Relaxed surfaces of BiFeSiO5 (C2/c)

Miller indices refer to the conventional cell with roughly a = 6.6 Å, b = 9.0 Å, c = 7.0 Å, beta = 113.0°. A slab's termination, or an adsorbate's site, needn't be the most stable one. Unless it was free, the lattice is the bulk crystal's, which may come from another functional.

A (100) slab (8 Bi, 8 Fe, 40 O and 8 Si atoms), relaxed in r2SCAN:
64
Lattice="6.9159 0 0 0 9.0002 0 0 0 25.8235" pbc="T T F"
O 3.463 5.154 7.132
O 6.285 3.654 7.339
O 1.658 2.115 7.733
O 3.994 0.483 7.892
Bi 4.208 3.246 7.907
O 0.578 8.435 8.013
O 5.34 6.934 8.051
Bi 0.637 6.247 8.245
Fe 2.208 0.399 8.355
Si 0.391 2.905 8.37
Si 4.002 6.056 8.368
Fe 5.627 8.878 8.448
O 2.796 6.974 8.991
O 6.309 1.816 9.145
O 1.002 4.042 9.377
O 4.481 4.849 9.41
O 2.059 0.6 10.258
O 5.395 8.499 10.329
O 0.31 6.482 10.443
O 3.89 2.504 10.704
Fe 0.888 4.493 11.299
Si 6.136 7.399 11.289
Si 2.694 1.596 11.379
Bi 5.97 1.657 11.359
Fe 4.29 4.407 11.404
O 2.608 5.212 11.429
Bi 2.716 7.387 11.425
O 6.069 3.826 11.473
O 4.891 6.473 11.84
O 1.483 2.552 11.956
O 0.063 8.178 12.431
O 3.423 0.665 12.5
O 4.012 3.678 13.343
O 0.651 5.165 13.274
O 2.592 7.052 13.818
O 6.1 1.973 13.934
O 1.467 0.711 14.345
Bi 1.359 2.887 14.349
O 4.922 8.326 14.301
Si 1.38 6.096 14.395
Bi 5.021 6.158 14.415
Fe 6.7 8.907 14.37
Si 4.855 2.899 14.485
Fe 3.186 8.993 14.476
O 0.185 7.004 15.071
O 3.764 1.982 15.331
O 5.595 3.999 15.445
O 2.016 5.1 15.516
O 6.509 0.349 16.365
O 3.073 8.542 16.397
O 4.682 6.316 16.629
O 1.279 2.474 16.784
Fe 5.363 4.378 17.327
Si 0.072 1.556 17.406
Fe 1.867 4.899 17.42
Si 3.684 7.405 17.404
Bi 3.438 1.747 17.529
O 5.65 2.434 17.723
O 3.496 3.934 17.762
O 0.081 4.983 17.882
Bi 6.783 7.746 17.867
O 2.417 6.615 18.041
O 4.705 8.154 18.436
O 0.611 0.654 18.643
